Relaxed structures: Pd(111) on LaInO3(010) (orthorhombic perovskite structure)

The metal film is strained to fit the substrate, and the learned potential PET-MAD placed it. DFT then relaxed the substrate's upper half and the film's two nearest planes, with the rest of the film rigid.

The interface (12 In, 12 La, 36 O and 60 Pd atoms), relaxed in r2SCAN+rVV10:
120
Lattice="5.7177 5.9343 0 -11.4354 5.9343 0 0 0 27.8833" pbc="T T F"
O -0.464 2.926 5.5
O -6.182 8.86 5.5
O -0.464 8.86 5.5
In -2.183 3.73 5.789
In 3.535 3.73 5.789
In -2.183 9.665 5.789
O -9.397 4.928 6.156
O -3.679 4.928 6.156
O 2.039 4.928 6.156
La -5.233 3.444 7.538
La 0.484 3.444 7.538
La -5.233 9.379 7.538
O -2.597 2.696 7.614
O -8.315 8.63 7.614
O -2.597 8.63 7.614
O -6.4 5.474 7.747
O -0.682 5.474 7.747
O 5.035 5.474 7.747
La -8.523 6.284 7.884
La -2.805 6.284 7.884
La 2.913 6.284 7.884
O 1.119 1.79 9.297
O -3.978 4.758 9.297
O 1.74 4.758 9.297
O -4.599 7.725 9.297
O 1.119 7.725 9.297
O -3.978 10.692 9.297
In 0.014 5.928 9.748
In -5.696 5.933 9.765
In -5.694 11.851 9.76
In -2.884 2.969 9.854
In 2.849 2.964 9.852
In -2.9 8.909 9.869
O -1.73 1.169 10.261
O -7.446 7.103 10.323
O -1.738 7.114 10.292
O -6.903 4.209 10.426
O -1.176 4.197 10.403
O -6.878 10.124 10.418
La -0.073 2.631 11.838
O 2.091 3.331 11.819
O -3.657 3.354 11.831
O -10.65 6.214 11.836
O -4.918 6.22 11.816
O 0.755 6.234 11.803
La -0.114 8.574 11.847
O -3.667 9.32 11.837
La -2.634 5.484 11.935
La 3.033 5.52 11.901
La -5.833 8.592 11.925
La -8.358 5.512 11.977
O -1.538 1.165 13.437
O -6.866 4.119 13.442
O -6.965 10.149 13.44
O -0.964 4.104 13.462
O -1.513 7.011 13.481
O -7.053 7.083 13.585
In -5.429 5.667 13.726
In 0.212 5.806 13.739
In -5.561 11.668 13.729
Pd -2.303 1.627 15.288
Pd -2.038 9.324 15.28
Pd -0.588 3.698 15.505
Pd -3.288 4.452 15.52
Pd 4.086 4.647 15.544
Pd -6.713 7.885 15.495
Pd 2.105 2.844 15.62
Pd -8.635 5.985 15.55
Pd -1.544 6.659 15.56
Pd -4.101 7.2 15.551
Pd 0.679 8.297 15.624
Pd -4.701 9.905 15.607
Pd 1.586 5.607 15.797
Pd 0.245 0.984 15.919
Pd -5.933 5.135 16.087
Pd -2.113 3.189 17.727
Pd -0.262 5.265 17.791
Pd -2.91 5.982 17.814
Pd 4.297 6.338 17.841
Pd -8.26 7.547 17.83
Pd -0.982 8.007 17.822
Pd -3.592 8.729 17.755
Pd -6.312 9.485 17.799
Pd 0.507 2.572 17.894
Pd -4.7 3.928 17.932
Pd 2.492 4.361 17.886
Pd -7.574 4.781 17.934
Pd -10.149 5.549 17.877
Pd -5.544 6.863 17.92
Pd 1.721 7.202 17.864
Pd -1.053 2.032 20.05
Pd -3.722 2.823 20.05
Pd -6.39 3.615 20.05
Pd 0.852 4.01 20.05
Pd -1.816 4.801 20.05
Pd -4.484 5.593 20.05
Pd 2.758 5.988 20.05
Pd -7.152 6.384 20.05
Pd 0.09 6.779 20.05
Pd -9.821 7.175 20.05
Pd -2.578 7.571 20.05
Pd -5.246 8.362 20.05
Pd -7.915 9.153 20.05
Pd -3.341 10.34 20.05
Pd -6.009 11.131 20.05
Pd 0.09 0.845 22.297
Pd -2.578 1.636 22.297
Pd 1.996 2.823 22.297
Pd -0.672 3.614 22.297
Pd -3.341 4.406 22.297
Pd 3.902 4.801 22.297
Pd -6.009 5.197 22.297
Pd 1.234 5.593 22.297
Pd -8.677 5.988 22.297
Pd -1.435 6.384 22.297
Pd -4.103 7.175 22.297
Pd -6.771 7.966 22.297
Pd 0.471 8.362 22.297
Pd -2.197 9.153 22.297
Pd -4.865 9.944 22.297

The substrate's slab alone (12 In, 12 La and 36 O atoms), relaxed in r2SCAN+rVV10:
60
Lattice="5.7177 5.9343 0 -11.4354 5.9343 0 0 0 27.8833" pbc="T T F"
O -0.464 2.926 5.5
O -6.182 8.86 5.5
O -0.464 8.86 5.5
In -2.183 3.73 5.789
In 3.535 3.73 5.789
In -2.183 9.665 5.789
O -9.397 4.928 6.156
O -3.679 4.928 6.156
O 2.039 4.928 6.156
La -5.233 3.444 7.538
La 0.484 3.444 7.538
La -5.233 9.379 7.538
O -2.597 2.696 7.614
O -8.315 8.63 7.614
O -2.597 8.63 7.614
O -6.4 5.474 7.747
O -0.682 5.474 7.747
O 5.035 5.474 7.747
La -8.523 6.284 7.884
La -2.805 6.284 7.884
La 2.913 6.284 7.884
O 1.119 1.79 9.297
O -3.978 4.758 9.297
O 1.74 4.758 9.297
O -4.599 7.725 9.297
O 1.119 7.725 9.297
O -3.978 10.692 9.297
In -2.825 2.974 9.822
In -5.723 5.928 9.762
In -0.005 5.927 9.763
In -8.542 8.907 9.822
In -2.826 8.907 9.82
In -5.721 11.861 9.764
O -1.773 1.131 10.169
O -7.493 7.064 10.171
O -1.775 7.064 10.168
O -6.847 4.192 10.465
O -1.129 4.192 10.469
O -6.847 10.127 10.472
La -8.574 5.591 11.744
La -2.861 5.597 11.739
La 2.853 5.599 11.737
O -3.521 3.312 11.783
O 2.2 3.314 11.782
O -3.518 9.242 11.781
O -10.786 6.2 11.929
O -5.073 6.201 11.928
O 0.641 6.202 11.929
La -0.014 2.633 11.95
La -5.735 8.567 11.955
La -0.019 8.571 11.952
O -1.696 0.918 13.381
O -1.702 6.85 13.387
O -7.41 6.862 13.38
In -5.97 5.615 13.804
In -0.263 5.604 13.795
In -5.977 11.536 13.792
O -5.674 3.73 13.962
O 0.063 3.723 13.968
O -5.637 9.662 13.972

The substrate's slab alone (12 In, 12 La and 36 O atoms), relaxed in r2SCAN+rVV10:
60
Lattice="5.7177 5.9343 0 -11.4354 5.9343 0 0 0 27.8833" pbc="T T F"
O -0.464 2.926 5.5
O -6.182 8.86 5.5
O -0.464 8.86 5.5
In -2.183 3.73 5.789
In 3.535 3.73 5.789
In -2.183 9.665 5.789
O -9.397 4.928 6.156
O -3.679 4.928 6.156
O 2.039 4.928 6.156
La -5.233 3.444 7.538
La 0.484 3.444 7.538
La -5.233 9.379 7.538
O -2.597 2.696 7.614
O -8.315 8.63 7.614
O -2.597 8.63 7.614
O -6.4 5.474 7.747
O -0.682 5.474 7.747
O 5.035 5.474 7.747
La -8.523 6.284 7.884
La -2.805 6.284 7.884
La 2.913 6.284 7.884
O 1.119 1.79 9.297
O -3.978 4.758 9.297
O 1.74 4.758 9.297
O -4.599 7.725 9.297
O 1.119 7.725 9.297
O -3.978 10.692 9.297
In -2.867 2.963 9.847
In 2.851 2.963 9.847
In -11.41 5.93 9.758
In -5.692 5.93 9.758
In 0.025 5.93 9.758
In -2.867 8.898 9.847
O -1.74 1.147 10.218
O -7.458 7.081 10.218
O -1.74 7.081 10.218
O -6.874 4.205 10.393
O -1.156 4.205 10.393
O -6.874 10.14 10.393
O -3.585 3.338 11.81
O 2.133 3.338 11.81
O -3.585 9.272 11.81
La -0.099 2.653 11.878
La -8.418 5.516 11.858
La -2.701 5.516 11.858
La 3.017 5.516 11.858
O -10.634 6.229 11.916
O -4.916 6.229 11.916
O 0.802 6.229 11.916
La -5.816 8.587 11.878
La -0.099 8.587 11.878
O -1.562 1.124 13.329
O -7.28 7.058 13.329
O -1.562 7.058 13.329
O -6.553 3.986 13.608
O -0.836 3.986 13.608
O -6.553 9.921 13.608
In -5.827 5.784 13.747
In -0.11 5.784 13.747
In -5.827 11.718 13.747

The strained film alone (60 Pd atoms), relaxed in r2SCAN+rVV10:
60
Lattice="5.7177 5.9343 0 -11.4354 5.9343 0 0 0 27.8833" pbc="T T F"
Pd -2.098 1.26 15.974
Pd -0.192 3.238 15.974
Pd -2.86 4.029 15.974
Pd -5.529 4.82 15.974
Pd 1.714 5.216 15.974
Pd -8.197 5.611 15.974
Pd -0.954 6.007 15.974
Pd -10.865 6.403 15.974
Pd -3.623 6.798 15.974
Pd -6.291 7.589 15.974
Pd 0.951 7.985 15.974
Pd -8.959 8.381 15.974
Pd -1.717 8.776 15.974
Pd -4.385 9.568 15.974
Pd -7.053 10.359 15.974
Pd 0.87 2.051 18.195
Pd -1.798 2.842 18.195
Pd -4.466 3.633 18.195
Pd 2.776 4.029 18.195
Pd -7.134 4.424 18.195
Pd 0.108 4.82 18.195
Pd -9.803 5.215 18.195
Pd -2.56 5.611 18.195
Pd 4.682 6.007 18.195
Pd -5.228 6.402 18.195
Pd 2.014 6.798 18.195
Pd -7.897 7.194 18.195
Pd -0.654 7.589 18.195
Pd -3.323 8.38 18.195
Pd -5.991 9.172 18.195
Pd -0.723 1.654 20.383
Pd -3.392 2.445 20.383
Pd -6.06 3.236 20.383
Pd 1.182 3.632 20.383
Pd -1.486 4.423 20.383
Pd -4.154 5.214 20.383
Pd 3.088 5.61 20.383
Pd -6.822 6.006 20.383
Pd 0.42 6.401 20.383
Pd -9.49 6.797 20.383
Pd -2.248 7.193 20.383
Pd -4.916 7.984 20.383
Pd -7.585 8.775 20.383
Pd -3.01 9.962 20.383
Pd -5.679 10.753 20.383
Pd 0.42 0.467 22.63
Pd -2.248 1.258 22.63
Pd 2.326 2.445 22.63
Pd -0.342 3.236 22.63
Pd -3.011 4.028 22.63
Pd 4.232 4.423 22.63
Pd -5.679 4.819 22.63
Pd 1.564 5.214 22.63
Pd -8.347 5.61 22.63
Pd -1.105 6.006 22.63
Pd -3.773 6.797 22.63
Pd -6.441 7.588 22.63
Pd 0.801 7.984 22.63
Pd -1.867 8.775 22.63
Pd -4.535 9.566 22.63
